Relaxed structures: RbSn2PCl6

Biaxial strain was applied to RbSn2PCl6 in the (100) plane. Positive strain is tensile. Indices refer to the conventional cell of the ordered crystal (P4/mmm). The atoms and the rest of the lattice relaxed, so that the only stress is the imposed one.

RbSn2PCl6 (P4/mmm), relaxed in PBEsol (Quantum ESPRESSO):
{"group": "P4/mmm", "cell": {"a": 5.291, "c": 10.79}, "sites": [["Cl", "1a", 0, 0, 0], ["Cl", "1b", 0, 0, 0.5], ["Cl", "4i", 0, 0.5, 0.2746], ["P", "1c", 0.5, 0.5, 0], ["Rb", "1d", 0.5, 0.5, 0.5], ["Sn", "2g", 0, 0, 0.2472]]}

RbSn2PCl6 (P4/mmm), -2.4% biaxial strain in the (100) plane, relaxed in PBEsol (Quantum ESPRESSO):
{"group": "Pmmm", "cell": {"a": 5.164, "b": 5.33, "c": 10.53}, "sites": [["Cl", "1a", 0, 0, 0], ["Cl", "1c", 0, 0, 0.5], ["Cl", "2r", 0, 0.5, 0.2704], ["Cl", "2s", 0.5, 0, 0.2801], ["P", "1f", 0.5, 0.5, 0], ["Rb", "1h", 0.5, 0.5, 0.5], ["Sn", "2q", 0, 0, 0.2469]]}

RbSn2PCl6 (P4/mmm), -1.2% biaxial strain in the (100) plane, relaxed in PBEsol (Quantum ESPRESSO):
{"group": "Pmmm", "cell": {"a": 5.228, "b": 5.31, "c": 10.659}, "sites": [["Cl", "1a", 0, 0, 0], ["Cl", "1c", 0, 0, 0.5], ["Cl", "2r", 0, 0.5, 0.2721], ["Cl", "2s", 0.5, 0, 0.277], ["P", "1f", 0.5, 0.5, 0], ["Rb", "1h", 0.5, 0.5, 0.5], ["Sn", "2q", 0, 0, 0.2471]]}

RbSn2PCl6 (P4/mmm), +1.2% biaxial strain in the (100) plane, relaxed in PBEsol (Quantum ESPRESSO):
{"group": "Pmmm", "cell": {"a": 5.272, "b": 5.355, "c": 10.918}, "sites": [["Cl", "1a", 0, 0, 0], ["Cl", "1c", 0, 0, 0.5], ["Cl", "2r", 0, 0.5, 0.2721], ["Cl", "2s", 0.5, 0, 0.2766], ["P", "1f", 0.5, 0.5, 0], ["Rb", "1h", 0.5, 0.5, 0.5], ["Sn", "2q", 0, 0, 0.2474]]}

RbSn2PCl6 (P4/mmm), +2.4% biaxial strain in the (100) plane, relaxed in PBEsol (Quantum ESPRESSO):
{"group": "Pmmm", "cell": {"a": 5.255, "b": 5.418, "c": 11.048}, "sites": [["Cl", "1a", 0, 0, 0], ["Cl", "1c", 0, 0, 0.5], ["Cl", "2r", 0, 0.5, 0.27], ["Cl", "2s", 0.5, 0, 0.2782], ["P", "1f", 0.5, 0.5, 0], ["Rb", "1h", 0.5, 0.5, 0.5], ["Sn", "2q", 0, 0, 0.2475]]}

RbSn2PCl6 (P4/mmm), +2.4% biaxial strain in the (100) plane, other dimensions held, relaxed in PBEsol (Quantum ESPRESSO):
{"group": "Pmmm", "cell": {"a": 5.291, "b": 5.418, "c": 11.048}, "sites": [["Cl", "1a", 0, 0, 0], ["Cl", "1c", 0, 0, 0.5], ["Cl", "2r", 0, 0.5, 0.2704], ["Cl", "2s", 0.5, 0, 0.2761], ["P", "1f", 0.5, 0.5, 0], ["Rb", "1h", 0.5, 0.5, 0.5], ["Sn", "2q", 0, 0, 0.2478]]}
